Relaxed structures: Fd-3m LuIr2(111) on Im-3m W(111)

3 cells of LuIr2(111) on 4 of W(111), with [11-2] along [10-1]; the film is strained by −1.8% and −1.8% in the plane and +1.7% along its normal. The learned potential PET-MAD placed the film on the substrate, for up to three pairs of terminations. DFT then relaxed up to 6 Å on each side of the interface, with the rest of the substrate held and the rest of the film rigid, and the same atoms of each slab alone.

The interface (36 Ir, 18 Lu and 52 W atoms), relaxed in r2SCAN+rVV10:
106
Lattice="8.9346 0 0 -4.4673 7.7376 0 0 0 38.4" pbc="T T F"
W -2.229 3.865 7.257
W 2.238 3.865 7.257
W -4.463 7.734 7.257
W 0.005 7.734 7.257
W 2.24 1.286 7.987
W 6.708 1.286 7.987
W 0.007 5.154 7.987
W 4.474 5.154 7.987
W 0.004 2.573 8.774
W 4.471 2.573 8.774
W -2.229 6.442 8.774
W 2.238 6.442 8.774
W -2.23 3.867 9.744
W 2.238 3.867 9.744
W -4.463 7.735 9.744
W 0.004 7.735 9.744
W 2.237 1.288 10.66
W 6.704 1.288 10.66
W 0.003 5.157 10.66
W 4.47 5.157 10.66
W 0.002 2.579 11.57
W 4.469 2.579 11.57
W -2.232 6.447 11.57
W 2.235 6.447 11.57
W 0 0 12.493
W 4.467 0 12.493
W -2.234 3.869 12.493
W 2.234 3.869 12.493
W 2.237 1.295 13.413
W 6.705 1.287 13.43
W 0.007 5.151 13.408
W 4.465 5.152 13.411
W 0.007 2.581 14.313
W 4.467 2.577 14.309
W -2.228 6.444 14.329
W 2.238 6.438 14.312
W -2.225 3.871 15.214
W -4.457 7.727 15.206
W 0 7.732 15.211
W 2.235 3.868 15.302
W 2.236 1.309 16.126
W 0.025 5.144 16.123
W 4.457 5.135 16.125
W 6.712 1.283 16.17
W 4.47 2.594 17.045
W 2.228 6.427 17.047
W 0.032 2.562 17.051
W -2.227 6.444 17.067
W 4.492 0.051 17.817
W -2.179 3.813 17.822
W 4.423 7.706 17.815
W 2.259 3.859 18.221
Ir 2.188 1.228 18.73
Ir 4.555 5.143 18.73
Ir -0.022 5.223 18.721
Ir 4.341 2.619 19.868
Ir 0.105 2.674 19.87
Ir 2.27 6.309 19.865
Ir 0.104 0.084 20.227
Ir 6.596 3.919 20.229
Ir 0.029 7.61 20.226
Lu -2.224 6.451 21.214
Lu 6.712 1.29 21.283
Lu 2.243 3.869 21.271
Ir 3.732 1.388 22.082
Ir -0.65 3.821 22.087
Ir 3.657 6.403 22.082
Lu 0.795 1.312 22.675
Lu 5.181 3.894 22.668
Lu 0.758 6.403 22.668
Ir 5.226 1.332 24.176
Ir -1.455 2.553 24.163
Ir -1.499 5.167 24.19
Ir -3.714 6.466 24.233
Ir -1.47 7.717 24.199
Ir 2.949 7.732 24.163
Ir 2.95 2.571 24.288
Ir 0.749 3.902 24.316
Ir 3.01 5.134 24.287
Lu 0.755 1.289 25.854
Lu 5.222 3.869 25.854
Lu 0.755 6.448 25.854
Ir 6.714 1.293 26.418
Ir 2.247 3.872 26.418
Ir -2.22 6.451 26.418
Lu 3.732 1.289 26.893
Lu -0.736 3.868 26.893
Lu 3.732 6.447 26.893
Ir 1.487 0.007 28.577
Ir -0.722 1.292 28.58
Ir 1.496 2.561 28.564
Ir 5.954 2.586 28.577
Ir 3.745 3.872 28.58
Ir 5.963 5.14 28.564
Ir 1.487 5.166 28.577
Ir -0.722 6.451 28.58
Ir 1.496 7.72 28.564
Lu 3.73 1.291 30.056
Lu -0.738 3.87 30.056
Lu 3.73 6.449 30.056
Ir 0.758 1.29 30.81
Ir 5.226 3.869 30.81
Ir 0.758 6.448 30.81
Lu 6.707 1.29 31.2
Lu 2.24 3.869 31.2
Lu -2.228 6.448 31.2

The strained slab of Fd-3m LuIr2(111) alone (36 Ir and 18 Lu atoms), relaxed in r2SCAN+rVV10:
54
Lattice="8.9346 0 0 -4.4673 7.7376 0 0 0 25.6" pbc="T T F"
Ir 2.213 1.286 7.204
Ir 0.009 2.553 7.225
Ir 4.463 2.574 7.202
Ir 6.68 3.868 7.204
Ir 4.466 5.128 7.22
Ir -0.007 5.152 7.199
Ir 2.213 6.447 7.203
Ir 0.013 7.713 7.221
Ir 4.463 7.733 7.202
Lu 6.699 1.296 8.464
Lu 2.227 3.873 8.457
Lu -2.24 6.452 8.456
Ir 3.713 1.289 9.336
Ir -0.76 3.871 9.337
Ir 3.709 6.45 9.336
Lu 0.74 1.293 9.806
Lu 5.204 3.873 9.804
Lu 0.737 6.452 9.803
Ir 7.427 0.019 11.45
Ir 7.43 2.564 11.443
Ir 0.751 3.877 11.448
Ir 2.962 5.144 11.441
Ir -3.716 6.455 11.448
Ir -1.506 7.723 11.442
Ir 5.218 1.297 11.451
Ir 2.961 2.598 11.45
Ir -1.508 5.177 11.45
Lu 0.731 1.293 13.081
Lu 5.198 3.872 13.081
Lu 0.731 6.451 13.081
Ir 6.69 1.296 13.644
Ir 2.223 3.875 13.644
Ir -2.245 6.455 13.644
Lu 3.707 1.292 14.12
Lu -0.76 3.872 14.12
Lu 3.707 6.451 14.12
Ir 1.463 0.011 15.803
Ir -0.746 1.296 15.806
Ir 1.472 2.565 15.79
Ir 5.93 2.59 15.803
Ir 3.721 3.875 15.806
Ir 5.939 5.144 15.79
Ir 1.463 5.169 15.803
Ir -0.747 6.454 15.806
Ir 1.472 7.723 15.79
Lu 3.705 1.294 17.282
Lu -0.762 3.873 17.282
Lu 3.705 6.453 17.282
Ir 0.734 1.293 18.037
Ir 5.201 3.872 18.037
Ir 0.734 6.452 18.037
Lu 6.683 1.293 18.427
Lu 2.215 3.873 18.427
Lu -2.252 6.452 18.427

The interface (36 Ir, 18 Lu and 52 W atoms), relaxed in r2SCAN+rVV10:
106
Lattice="8.9346 0 0 -4.4673 7.7376 0 0 0 38.4" pbc="T T F"
W -2.229 3.865 7.481
W 2.238 3.865 7.481
W -4.463 7.734 7.481
W 0.005 7.734 7.481
W 2.24 1.286 8.211
W 6.708 1.286 8.211
W 0.007 5.154 8.211
W 4.474 5.154 8.211
W 0.004 2.573 8.998
W 4.471 2.573 8.998
W -2.229 6.442 8.998
W 2.238 6.442 8.998
W -2.23 3.867 9.968
W 2.238 3.867 9.968
W -4.463 7.735 9.968
W 0.004 7.735 9.968
W 2.237 1.288 10.884
W 6.704 1.288 10.884
W 0.003 5.157 10.884
W 4.47 5.157 10.884
W 0.002 2.579 11.794
W 4.469 2.579 11.794
W -2.232 6.447 11.794
W 2.235 6.447 11.794
W 0 0 12.717
W 4.467 0 12.717
W -2.234 3.869 12.717
W 2.234 3.869 12.717
W 2.233 1.287 13.641
W 6.71 1.283 13.639
W 0.004 5.155 13.637
W 4.472 5.162 13.641
W -0.001 2.569 14.53
W 4.47 2.579 14.535
W -2.241 6.451 14.532
W 2.241 6.453 14.532
W 4.459 0.002 15.416
W -2.227 3.864 15.413
W 2.236 3.872 15.417
W -0.001 0 15.491
W 2.222 1.327 16.381
W 6.682 1.256 16.384
W 4.514 5.145 16.384
W 0.006 5.156 16.38
W 0.044 2.583 17.267
W 4.469 2.579 17.286
W -2.255 6.408 17.265
W 2.208 6.487 17.261
W 4.236 0.018 17.999
W 6.792 3.665 17.996
W 2.373 4.058 18
W 4.468 7.732 18.142
Lu 6.289 0.22 19.824
Lu 1.528 2.16 19.812
Lu 5.598 5.33 19.831
Ir -1.272 2.564 20.033
Ir 2.881 5.341 20.047
Ir -1.591 7.54 20.049
Lu 0.01 5.142 20.326
Lu 4.471 2.584 20.787
Lu 4.467 7.732 21.265
Ir -2.213 3.907 22.17
Ir 2.188 3.856 22.166
Ir 0.037 7.71 22.166
Ir 2.306 1.274 22.415
Ir 6.677 1.352 22.422
Ir -0.012 2.613 22.449
Ir 4.428 5.104 22.431
Ir -2.189 6.439 22.459
Ir 2.224 6.421 22.462
Lu 0.015 5.161 23.909
Lu 4.474 2.579 24.029
Lu 0.014 0.003 24.209
Ir 5.925 0.033 24.521
Ir 1.538 2.603 24.515
Ir 5.97 5.108 24.52
Lu -1.48 2.576 25.111
Lu 2.987 5.155 25.111
Lu -1.48 7.734 25.111
Ir 0.764 1.294 26.73
Ir 5.231 1.28 26.736
Ir 2.992 2.575 26.714
Ir 0.764 3.859 26.736
Ir 5.231 3.873 26.73
Ir -1.475 5.154 26.714
Ir -3.704 6.438 26.736
Ir 0.764 6.452 26.73
Ir 2.992 7.733 26.714
Lu -1.479 2.573 28.361
Lu 2.988 5.152 28.361
Lu -1.479 7.731 28.361
Ir 0.012 0.002 28.857
Ir 4.479 2.582 28.857
Ir 0.012 5.161 28.857
Lu 1.499 2.571 29.662
Lu -2.969 5.15 29.662
Lu 1.499 7.729 29.662
Ir -0.742 1.293 30.994
Ir 3.726 1.266 30.977
Ir 5.989 2.566 30.979
Ir -0.741 3.845 30.977
Ir 3.725 3.873 30.994
Ir 1.522 5.145 30.979
Ir 3.726 6.424 30.977
Ir -0.742 6.452 30.994
Ir -2.945 7.724 30.979

The strained slab of Fd-3m LuIr2(111) alone (36 Ir and 18 Lu atoms), relaxed in r2SCAN+rVV10:
54
Lattice="8.9346 0 0 -4.4673 7.7376 0 0 0 25.6" pbc="T T F"
Lu 1.492 2.568 7.149
Lu -2.974 5.15 7.146
Lu 1.497 7.729 7.145
Ir 7.445 2.543 7.586
Ir 2.976 5.131 7.587
Ir -1.497 7.705 7.588
Lu 0.014 0.007 8.355
Lu 4.48 2.589 8.355
Lu 0.015 5.169 8.353
Ir 4.478 0.025 9.775
Ir 2.257 1.304 9.774
Ir 0.009 2.601 9.781
Ir -2.211 3.885 9.762
Ir 4.476 5.181 9.788
Ir 2.259 6.465 9.768
Ir 6.735 1.337 9.873
Ir 2.269 3.914 9.867
Ir -2.197 6.492 9.871
Lu 0.015 0.005 11.521
Lu 4.483 2.582 11.52
Lu 0.015 5.162 11.519
Ir 1.493 2.57 11.954
Ir 5.964 5.143 11.953
Ir 1.494 7.724 11.953
Lu -1.479 2.573 12.553
Lu 2.988 5.152 12.553
Lu -1.479 7.731 12.553
Ir 0.766 1.291 14.172
Ir 5.232 1.277 14.178
Ir 2.994 2.572 14.157
Ir 0.765 3.856 14.178
Ir 5.233 3.87 14.172
Ir -1.474 5.151 14.157
Ir -3.702 6.435 14.178
Ir 0.766 6.449 14.172
Ir 2.994 7.73 14.157
Lu -1.477 2.57 15.804
Lu 2.99 5.149 15.804
Lu -1.477 7.728 15.804
Ir 0.013 -0.001 16.3
Ir 4.481 2.579 16.3
Ir 0.014 5.158 16.3
Lu 1.5 2.568 17.105
Lu -2.967 5.147 17.105
Lu 1.5 7.726 17.105
Ir -0.741 1.29 18.436
Ir 3.728 1.263 18.419
Ir 5.991 2.563 18.422
Ir -0.74 3.842 18.419
Ir 3.727 3.87 18.436
Ir 1.523 5.142 18.422
Ir -0.74 6.449 18.436
Ir 3.728 6.421 18.419
Ir -2.944 7.721 18.422

The interface (36 Ir, 18 Lu and 52 W atoms), relaxed in r2SCAN+rVV10:
106
Lattice="8.9346 0 0 -4.4673 7.7376 0 0 0 38.4" pbc="T T F"
W -2.229 3.865 7.112
W 2.238 3.865 7.112
W -4.463 7.734 7.112
W 0.005 7.734 7.112
W 2.24 1.286 7.842
W 6.708 1.286 7.842
W 0.007 5.154 7.842
W 4.474 5.154 7.842
W 0.004 2.573 8.63
W 4.471 2.573 8.63
W -2.229 6.442 8.63
W 2.238 6.442 8.63
W -2.23 3.867 9.6
W 2.238 3.867 9.6
W -4.463 7.735 9.6
W 0.004 7.735 9.6
W 2.237 1.288 10.515
W 6.704 1.288 10.515
W 0.003 5.157 10.515
W 4.47 5.157 10.515
W 0.002 2.579 11.425
W 4.469 2.579 11.425
W -2.232 6.447 11.425
W 2.235 6.447 11.425
W 0 0 12.348
W 4.467 0 12.348
W -2.234 3.869 12.348
W 2.234 3.869 12.348
W 0.006 5.148 13.246
W 2.237 1.295 13.275
W 6.699 1.288 13.27
W 4.461 5.143 13.287
W 0 2.579 14.142
W 4.469 2.585 14.175
W -2.236 6.435 14.161
W 2.247 6.427 14.168
W 6.693 3.877 15.095
W 0.006 7.706 15.071
W 4.469 7.711 15.055
W 2.22 3.864 15.212
W 2.232 1.259 15.91
W -0.004 5.147 15.89
W 6.688 1.275 15.976
W 4.501 5.166 16.034
W 4.547 2.493 16.849
W -0.101 2.516 16.853
W -2.242 6.454 16.946
W 2.279 6.496 16.911
W 8.848 0.083 17.783
W -2.079 4.013 17.843
W 0.014 7.496 17.791
Ir 3.239 4.189 18.261
W 0.841 4.556 18.337
Lu 2.273 1.546 18.682
Lu 6.447 1.481 19.041
Lu 4.94 5.729 19.567
Ir 1.911 6.598 19.74
Ir -0.794 5.7 19.837
Ir -0.172 3.02 20.058
Ir 8.691 0.392 20.362
Ir 4.224 2.915 20.381
Ir 4.266 0.332 20.545
Ir 6.404 3.918 20.668
Ir 1.831 1.651 21.104
Lu 2.077 4.368 21.475
Lu 6.656 1.581 22.219
Lu -2.29 6.782 22.173
Ir -0.711 4.231 22.511
Ir 3.617 6.756 22.462
Ir 3.8 1.664 22.692
Lu 5.07 4.228 23.212
Lu 0.726 6.715 23.18
Lu 0.723 1.715 23.406
Ir 2.963 0.345 24.784
Ir 7.429 0.347 24.794
Ir 5.196 1.636 24.786
Ir -1.504 2.924 24.784
Ir 2.961 2.926 24.794
Ir 0.729 4.216 24.786
Ir -1.506 5.505 24.794
Ir 2.963 5.503 24.784
Ir -3.739 6.795 24.786
Lu 0.728 1.633 26.425
Lu 5.196 4.213 26.425
Lu 0.728 6.792 26.425
Ir 6.687 1.638 26.965
Ir 2.22 4.217 26.965
Ir -2.247 6.796 26.965
Lu 3.708 1.633 27.525
Lu -0.76 4.213 27.525
Lu 3.708 6.792 27.525
Ir 5.932 0.345 29.116
Ir 1.485 0.351 29.136
Ir -0.748 1.621 29.116
Ir 1.465 2.924 29.116
Ir 5.952 2.93 29.136
Ir 3.719 4.2 29.116
Ir -3.002 5.503 29.116
Ir 1.485 5.51 29.136
Ir -0.748 6.779 29.116
Lu 3.709 1.633 30.786
Lu -0.758 4.213 30.786
Lu 3.709 6.792 30.786
Ir 0.738 1.638 31.245
Ir 5.205 4.217 31.245
Ir 0.738 6.796 31.245

The strained slab of Fd-3m LuIr2(111) alone (36 Ir and 18 Lu atoms), relaxed in r2SCAN+rVV10:
54
Lattice="8.9346 0 0 -4.4673 7.7376 0 0 0 25.6" pbc="T T F"
Lu 6.589 1.257 6.741
Lu 2.122 3.836 6.74
Lu -2.346 6.415 6.741
Ir 4.392 2.474 7.967
Ir -0.075 5.053 7.967
Ir 4.392 7.632 7.967
Ir 2.015 1.359 8.184
Ir -0.25 2.463 8.191
Ir 6.482 3.938 8.184
Ir 4.217 5.042 8.191
Ir 2.015 6.518 8.184
Ir -0.25 7.621 8.191
Lu 6.526 1.301 9.809
Lu 2.059 3.88 9.809
Lu -2.409 6.459 9.809
Ir 3.567 1.329 10.239
Ir -0.9 3.908 10.239
Ir 3.567 6.487 10.239
Lu 0.581 1.313 10.853
Lu 5.048 3.892 10.853
Lu 0.581 6.471 10.853
Ir 2.836 0.038 12.418
Ir 7.301 0.04 12.427
Ir 5.069 1.329 12.419
Ir 2.834 2.619 12.427
Ir 7.303 2.617 12.418
Ir 0.601 3.909 12.419
Ir -1.633 5.198 12.427
Ir 2.836 5.196 12.418
Ir 5.069 6.488 12.419
Lu 0.601 1.327 14.059
Lu 5.068 3.906 14.059
Lu 0.601 6.485 14.059
Ir 6.56 1.331 14.598
Ir 2.093 3.91 14.598
Ir -2.375 6.489 14.598
Lu 3.58 1.326 15.158
Lu -0.887 3.906 15.158
Lu 3.58 6.485 15.158
Ir 5.805 0.038 16.75
Ir 8.059 1.314 16.75
Ir 1.337 2.617 16.75
Ir 3.592 3.893 16.75
Ir 5.805 5.196 16.75
Ir -0.875 6.472 16.75
Ir 1.358 0.044 16.77
Ir 5.825 2.623 16.77
Ir 1.358 5.203 16.77
Lu 3.582 1.327 18.42
Lu -0.885 3.906 18.42
Lu 3.582 6.485 18.42
Ir 0.61 1.331 18.878
Ir 5.078 3.91 18.878
Ir 0.61 6.489 18.878
